Relaxed surfaces of CuCl2 (Pnnm)

Miller indices refer to the conventional cell with roughly a = 6.5 Å, b = 5.9 Å, c = 3.3 Å. A slab's termination, or an adsorbate's site, needn't be the most stable one. Unless it was free, the lattice is the bulk crystal's, which may come from another functional.

A (110) slab (48 Cl and 24 Cu atoms), relaxed in r2SCAN+rVV10:
72
Lattice="9.4318 0 0 4.6169 12.3587 0 0 0 25.9604" pbc="T T F"
Cl 9.09 0.123 7.072
Cl 10.244 3.213 7.076
Cl 11.399 6.302 7.072
Cl 12.553 9.393 7.076
Cl 6.721 2.767 8.174
Cl 7.878 5.858 8.175
Cl 9.029 8.946 8.174
Cl 10.186 12.037 8.175
Cu 9.491 1.729 8.608
Cu 10.655 4.825 8.61
Cu 11.799 7.908 8.608
Cu 12.963 11.005 8.61
Cu 4.778 1.728 8.718
Cu 5.939 4.825 8.724
Cu 7.086 7.907 8.718
Cu 8.248 11.004 8.724
Cl 2.776 0.72 9.026
Cl 3.935 3.809 9.033
Cl 5.085 6.899 9.026
Cl 6.244 9.989 9.033
Cl 8.712 0.265 10.164
Cl 9.866 3.353 10.162
Cl 11.021 6.444 10.164
Cl 12.175 9.533 10.162
Cl 5.487 1.471 11.432
Cl 6.642 4.563 11.436
Cl 7.795 7.651 11.432
Cl 8.951 10.743 11.436
Cl 1.996 1.016 12.591
Cl 3.146 4.105 12.592
Cl 4.305 7.195 12.591
Cl 5.455 10.284 12.592
Cu 0.005 0.004 12.988
Cu 4.726 0.002 12.983
Cu 5.86 3.087 12.978
Cu 10.581 3.086 12.972
Cu 2.313 6.183 12.988
Cu 7.034 6.182 12.983
Cu 8.169 9.267 12.978
Cu 12.89 9.265 12.972
Cl 8.59 2.074 13.369
Cl 9.748 5.164 13.368
Cl 10.898 8.253 13.369
Cl 12.056 11.344 13.368
Cl 5.099 1.618 14.529
Cl 6.252 4.706 14.525
Cl 7.408 7.798 14.529
Cl 8.561 10.885 14.525
Cl 1.874 2.825 15.797
Cl 3.028 5.916 15.798
Cl 4.182 9.004 15.797
Cl 5.337 12.095 15.798
Cl 7.81 2.37 16.935
Cl 8.959 5.46 16.927
Cl 10.118 8.549 16.935
Cl 11.268 11.639 16.927
Cu 5.808 1.362 17.242
Cu 6.955 4.444 17.236
Cu 8.117 7.541 17.242
Cu 9.264 10.623 17.236
Cu 1.095 1.361 17.352
Cu 2.24 4.444 17.351
Cu 3.404 7.54 17.352
Cu 4.548 10.623 17.351
Cl 3.865 0.323 17.786
Cl 5.016 3.411 17.786
Cl 6.174 6.502 17.786
Cl 7.325 9.591 17.786
Cl 1.496 2.967 18.889
Cl 2.65 6.056 18.884
Cl 3.804 9.146 18.889
Cl 4.959 12.235 18.884

A (100) slab (32 Cl and 16 Cu atoms), relaxed in r2SCAN+rVV10:
48
Lattice="5.7781 0 0 0 13.1929 0 0 0 25.837" pbc="T T F"
Cl 1.227 1.653 7.018
Cl 1.227 4.952 7.012
Cl 1.227 8.25 7.018
Cl 1.227 11.548 7.012
Cu 0.055 0 8.016
Cu 0.054 3.307 8.013
Cu 0.055 6.596 8.016
Cu 0.054 9.904 8.013
Cl 4.488 1.654 8.82
Cl 4.486 4.951 8.817
Cl 4.488 8.251 8.82
Cl 4.486 11.547 8.817
Cl 1.599 -0.001 10.382
Cl 1.597 3.3 10.377
Cl 1.599 6.595 10.382
Cl 1.597 9.896 10.377
Cu 2.905 1.655 11.233
Cu 2.898 4.942 11.248
Cu 2.905 8.251 11.233
Cu 2.898 11.539 11.248
Cl 4.176 0.001 12.132
Cl 4.177 3.297 12.135
Cl 4.176 6.598 12.132
Cl 4.177 9.894 12.135
Cl 1.288 1.646 13.702
Cl 1.287 4.942 13.705
Cl 1.288 8.243 13.702
Cl 1.287 11.539 13.705
Cu 0.009 0.001 14.589
Cu 0.016 3.289 14.604
Cu 0.009 6.598 14.589
Cu 0.016 9.885 14.604
Cl 4.486 1.644 15.46
Cl 4.488 4.945 15.455
Cl 4.486 8.24 15.46
Cl 4.488 11.541 15.455
Cl 1.599 3.289 17.017
Cl 1.597 6.589 17.02
Cl 1.599 9.886 17.017
Cl 1.597 13.186 17.02
Cu 2.943 1.636 17.824
Cu 2.944 4.944 17.821
Cu 2.943 8.233 17.824
Cu 2.944 11.541 17.821
Cl 4.116 3.29 18.819
Cl 4.117 6.588 18.825
Cl 4.116 9.887 18.819
Cl 4.117 13.185 18.825

A (210) slab (64 Cl and 32 Cu atoms), relaxed in r2SCAN+rVV10 with the first 28 atoms held:
96
Lattice="13.1929 0 0 -3.3007 13.3501 0 0 0 25.7132" pbc="T T F"
Cu -1.646 9.17 11.481
Cu 1.644 9.182 11.474
Cu 4.95 9.17 11.481
Cu 8.24 9.182 11.474
Cu 0.004 5.002 12.931
Cu 3.294 5.002 12.917
Cu 6.601 5.002 12.931
Cu 9.89 5.002 12.917
Cl 1.649 6.556 12.858
Cl 4.948 6.553 12.856
Cl 8.245 6.556 12.858
Cl 11.544 6.553 12.856
Cl -0.001 9.894 12.857
Cl 3.297 9.891 12.856
Cl 6.596 9.894 12.857
Cl 9.893 9.891 12.856
Cl 0.002 0.113 12.992
Cl 3.299 0.11 12.99
Cl 6.598 0.113 12.992
Cl 9.896 0.11 12.99
Cl 1.649 3.448 12.99
Cl 8.246 3.448 12.99
Cl 4.947 3.45 12.991
Cl 11.543 3.45 12.991
Cu 1.655 0.822 14.374
Cu 4.944 0.833 14.367
Cu 8.251 0.822 14.374
Cu 11.541 0.833 14.367
Cl -1.657 9.842 6.977
Cl 1.642 9.841 6.984
Cl 4.94 9.842 6.977
Cl 8.238 9.841 6.984
Cl -0.006 3.436 7.222
Cl 3.294 3.438 7.226
Cl 6.591 3.436 7.222
Cl 9.89 3.438 7.226
Cl -1.656 6.755 7.235
Cl 1.641 6.756 7.237
Cl 4.941 6.755 7.235
Cl 8.238 6.756 7.237
Cu -0.011 8.318 7.217
Cu 3.295 8.317 7.219
Cu 6.585 8.318 7.217
Cu 9.891 8.317 7.219
Cu 1.64 4.134 8.602
Cu 4.947 4.129 8.606
Cu 8.236 4.134 8.602
Cu 11.543 4.129 8.606
Cl 1.647 1.503 9.94
Cl 8.243 1.503 9.94
Cl 4.947 1.501 9.953
Cl 11.543 1.501 9.953
Cl -0.004 4.836 10.009
Cl 3.293 4.835 10.008
Cl 6.592 4.836 10.009
Cl 9.889 4.835 10.008
Cl -0.002 8.466 10.09
Cl 3.298 8.464 10.095
Cl 6.594 8.466 10.09
Cl 9.894 8.464 10.095
Cl -1.652 11.763 10.139
Cl 1.644 11.764 10.143
Cl 4.945 11.763 10.139
Cl 8.241 11.764 10.143
Cu -0.009 13.322 10.173
Cu 3.299 13.321 10.18
Cu 6.588 13.322 10.173
Cu 9.895 13.321 10.18
Cu 0.007 10 15.697
Cu 3.296 10.003 15.69
Cu 6.603 10 15.697
Cu 9.893 10.003 15.69
Cl 0.001 1.485 15.769
Cl 3.3 1.486 15.771
Cl 6.598 1.485 15.769
Cl 9.897 1.486 15.771
Cl -1.646 11.549 15.767
Cl 4.951 11.549 15.767
Cl 1.65 11.55 15.761
Cl 8.246 11.55 15.761
Cl 0.005 5.146 15.875
Cl 3.302 5.143 15.876
Cl 6.602 5.146 15.875
Cl 9.898 5.143 15.876
Cl -1.648 8.46 15.874
Cl 1.652 8.459 15.887
Cl 4.948 8.46 15.874
Cl 8.249 8.459 15.887
Cu 1.658 5.963 17.207
Cu 4.948 5.964 17.205
Cu 8.254 5.963 17.207
Cu 11.545 5.964 17.205
Cl 0.005 6.582 18.62
Cl 3.303 6.582 18.623
Cl 6.601 6.582 18.62
Cl 9.9 6.582 18.623

A (120) slab (64 Cl and 32 Cu atoms), relaxed in r2SCAN+rVV10 with the first 44 atoms held:
96
Lattice="13.1929 0 0 -6.6013 14.5636 0 0 0 25.8309" pbc="T T F"
Cu 3.294 0.004 10.59
Cu 9.89 0.004 10.59
Cu -6.597 14.559 10.601
Cu -0.001 14.559 10.601
Cl -3.302 10.104 10.805
Cl -0.004 10.102 10.802
Cl 3.295 10.104 10.805
Cl 6.592 10.102 10.802
Cl 1.649 1.287 11.468
Cl 4.948 1.286 11.465
Cl 8.245 1.287 11.468
Cl 11.544 1.286 11.465
Cu -1.646 4.207 11.92
Cu 1.644 4.221 11.922
Cu 4.95 4.207 11.92
Cu 8.24 4.221 11.922
Cl -1.651 7.141 12.374
Cl 1.646 7.142 12.377
Cl 4.945 7.141 12.374
Cl 8.243 7.142 12.377
Cl -3.302 12.888 13.037
Cl -0.003 12.889 13.04
Cl 3.294 12.888 13.037
Cl 6.593 12.889 13.04
Cu -0.007 8.432 13.242
Cu 6.59 8.432 13.242
Cu -3.296 8.424 13.253
Cu 3.3 8.424 13.253
Cl -0.001 3.968 13.457
Cl 3.297 3.967 13.454
Cl 6.596 3.968 13.457
Cl 9.893 3.967 13.454
Cl -1.652 9.715 14.12
Cl 1.647 9.714 14.117
Cl 4.945 9.715 14.12
Cl 8.243 9.714 14.117
Cu -4.947 12.635 14.572
Cu -1.657 12.649 14.574
Cu 1.65 12.635 14.572
Cu 4.939 12.649 14.574
Cl 1.649 1.005 15.026
Cl 4.947 1.006 15.029
Cl 8.246 1.005 15.026
Cl 11.543 1.006 15.029
Cl -1.652 4.831 7.086
Cl 1.645 4.831 7.09
Cl 4.945 4.831 7.086
Cl 8.241 4.831 7.09
Cl -3.302 10.593 7.728
Cl -0.004 10.592 7.731
Cl 3.294 10.593 7.728
Cl 6.593 10.592 7.731
Cu -0.008 6.08 7.994
Cu 3.299 6.078 7.995
Cu 6.588 6.08 7.994
Cu 9.895 6.078 7.995
Cl -1.653 7.43 8.773
Cl 1.646 7.425 8.777
Cl 4.943 7.43 8.773
Cl 8.243 7.425 8.777
Cu -1.657 10.309 9.248
Cu 1.65 10.304 9.248
Cu 4.939 10.309 9.248
Cu 8.247 10.304 9.248
Cl -4.952 13.375 9.603
Cl -1.655 13.379 9.602
Cl 1.645 13.375 9.603
Cl 4.942 13.379 9.602
Cl -0.002 4.441 10.377
Cl 3.298 4.434 10.379
Cl 6.595 4.441 10.377
Cl 9.895 4.434 10.379
Cl -0.002 6.811 15.682
Cl 3.297 6.806 15.683
Cl 6.594 6.811 15.682
Cl 9.893 6.806 15.683
Cu 0.005 2.359 15.784
Cu 3.294 2.364 15.779
Cu 6.601 2.359 15.784
Cu 9.891 2.364 15.779
Cl -3.301 12.387 16.103
Cl -0.004 12.388 16.1
Cl 3.295 12.387 16.103
Cl 6.593 12.388 16.1
Cl 1.648 3.581 16.758
Cl 4.949 3.579 16.757
Cl 8.244 3.581 16.758
Cl 11.546 3.579 16.757
Cu -1.647 6.472 17.205
Cu 1.642 6.476 17.205
Cu 4.95 6.472 17.205
Cu 8.238 6.476 17.205
Cl -0.001 6.3 18.736
Cl 3.296 6.296 18.732
Cl 6.595 6.3 18.736
Cl 9.892 6.296 18.732

A (010) slab (32 Cl and 16 Cu atoms), relaxed in r2SCAN+rVV10:
48
Lattice="7.4547 0 0 -1.6133 11.8292 0 0 0 25.4317" pbc="T T F"
Cl 3.719 1.843 7.088
Cl 5.177 4.803 7.094
Cl -0.815 7.758 7.088
Cl 0.643 10.718 7.094
Cu 3.682 0.028 8.424
Cu 5.135 2.979 8.425
Cu 6.603 5.943 8.424
Cu 0.601 8.893 8.425
Cl 5.254 1.086 9.672
Cl 6.709 4.045 9.673
Cl 0.72 7.001 9.672
Cl 2.175 9.959 9.673
Cl 1.501 1.099 9.951
Cl 2.956 4.056 9.953
Cl 4.422 7.013 9.951
Cl 5.877 9.971 9.953
Cu 0.003 0.004 11.261
Cu 1.448 2.957 11.256
Cu 2.924 5.919 11.261
Cu 4.369 8.872 11.256
Cl -0.04 1.858 12.563
Cl 1.424 4.815 12.562
Cl 2.881 7.772 12.563
Cl 4.345 10.73 12.562
Cl 3.688 1.858 12.868
Cl 5.151 4.815 12.87
Cl -0.846 7.772 12.868
Cl 0.617 10.73 12.87
Cu 3.731 0.004 14.171
Cu 5.175 2.957 14.176
Cu -0.803 5.919 14.171
Cu 0.641 8.872 14.176
Cl 5.228 1.099 15.48
Cl 6.683 4.056 15.479
Cl 0.694 7.013 15.48
Cl 2.149 9.971 15.479
Cl 1.527 1.086 15.76
Cl 2.982 4.045 15.758
Cl 4.447 7.001 15.76
Cl 5.902 9.959 15.758
Cu 7.409 0.028 17.007
Cu 1.408 2.979 17.006
Cu 2.875 5.943 17.007
Cu 4.328 8.893 17.006
Cl -0.009 1.843 18.344
Cl 1.449 4.803 18.337
Cl 2.912 7.758 18.344
Cl 4.37 10.718 18.337

A (110) slab (80 Cl and 40 Cu atoms), relaxed in r2SCAN+rVV10 with the first 40 atoms held:
120
Lattice="9.4318 0 0 4.6169 12.3587 0 0 0 34.7029" pbc="T T F"
Cl 8.613 2.066 13.427
Cl 9.769 5.156 13.424
Cl 10.921 8.245 13.427
Cl 12.078 11.335 13.424
Cl 5.081 1.624 14.519
Cl 6.237 4.713 14.517
Cl 7.39 7.804 14.519
Cl 8.546 10.892 14.517
Cl 1.965 2.788 15.813
Cl 3.117 5.879 15.815
Cl 4.274 8.967 15.813
Cl 5.426 12.058 15.815
Cl 7.865 2.346 16.905
Cl 9.017 5.436 16.907
Cl 10.173 8.525 16.905
Cl 11.326 11.615 16.907
Cu 7.043 4.409 17.345
Cu 9.351 10.588 17.345
Cu 1.184 1.324 17.353
Cu 5.896 1.326 17.358
Cu 2.323 4.41 17.35
Cu 3.492 7.503 17.353
Cu 8.204 7.505 17.358
Cu 4.631 10.59 17.35
Cl 3.921 0.299 17.795
Cl 5.073 3.388 17.798
Cl 6.229 6.478 17.795
Cl 7.382 9.568 17.798
Cl 1.541 2.947 18.89
Cl 2.697 6.035 18.888
Cl 3.85 9.126 18.89
Cl 5.006 12.214 18.888
Cl 6.701 1.022 20.186
Cl 7.857 4.11 20.184
Cl 9.01 7.201 20.186
Cl 10.166 10.289 20.184
Cl 3.169 0.579 21.279
Cl 4.325 3.668 21.276
Cl 5.477 6.758 21.279
Cl 6.634 9.848 21.276
Cl 9.092 0.123 7.09
Cl 10.246 3.213 7.095
Cl 11.4 6.302 7.09
Cl 12.555 9.393 7.095
Cl 6.723 2.766 8.176
Cl 7.88 5.857 8.177
Cl 9.032 8.945 8.176
Cl 10.188 12.036 8.177
Cu 9.493 1.728 8.625
Cu 10.656 4.826 8.627
Cu 11.801 7.908 8.625
Cu 12.965 11.005 8.627
Cu 4.781 1.727 8.722
Cu 5.942 4.823 8.727
Cu 7.09 7.907 8.722
Cu 8.251 11.003 8.727
Cl 2.78 0.719 9.03
Cl 3.939 3.808 9.039
Cl 5.089 6.898 9.03
Cl 6.247 9.988 9.039
Cl 8.713 0.265 10.183
Cl 9.867 3.354 10.181
Cl 11.021 6.445 10.183
Cl 12.175 9.533 10.181
Cl 5.499 1.467 11.432
Cl 6.655 4.558 11.436
Cl 7.807 7.646 11.432
Cl 8.964 10.737 11.436
Cl 2 1.014 12.584
Cl 3.15 4.103 12.585
Cl 4.308 7.193 12.584
Cl 5.458 10.283 12.585
Cu 0.01 0.002 12.986
Cu 4.724 0.003 12.982
Cu 1.155 3.083 12.971
Cu 5.859 3.088 12.978
Cu 2.318 6.182 12.986
Cu 7.032 6.182 12.982
Cu 3.464 9.262 12.971
Cu 8.167 9.267 12.978
Cu 7.079 2.646 21.725
Cu 2.351 2.651 21.732
Cu 3.497 5.732 21.717
Cu 8.215 5.732 21.721
Cu 4.66 8.831 21.732
Cu 9.388 8.826 21.725
Cu 5.805 11.912 21.717
Cu 10.523 11.911 21.721
Cl 9.788 1.631 22.118
Cl 10.939 4.721 22.118
Cl 12.097 7.81 22.118
Cl 13.247 10.9 22.118
Cl 6.283 1.177 23.267
Cl 7.439 4.267 23.271
Cl 8.591 7.356 23.267
Cl 9.748 10.447 23.271
Cl 3.072 2.381 24.522
Cl 4.225 5.469 24.52
Cl 5.38 8.56 24.522
Cl 6.534 11.648 24.52
Cl 9 1.926 25.664
Cl 10.158 5.016 25.673
Cl 11.308 8.105 25.664
Cl 12.467 11.195 25.673
Cu 6.996 0.911 25.976
Cu 8.157 4.007 25.981
Cu 9.305 7.09 25.976
Cu 10.465 10.186 25.981
Cu 2.282 0.908 26.076
Cu 3.445 4.006 26.077
Cu 4.59 7.088 26.076
Cu 5.754 10.185 26.077
Cl 6.215 2.969 26.527
Cl 7.367 6.057 26.526
Cl 8.524 9.148 26.527
Cl 9.675 12.236 26.526
Cl 2.692 2.521 27.608
Cl 3.846 5.612 27.613
Cl 5.001 8.7 27.608
Cl 6.155 11.791 27.613
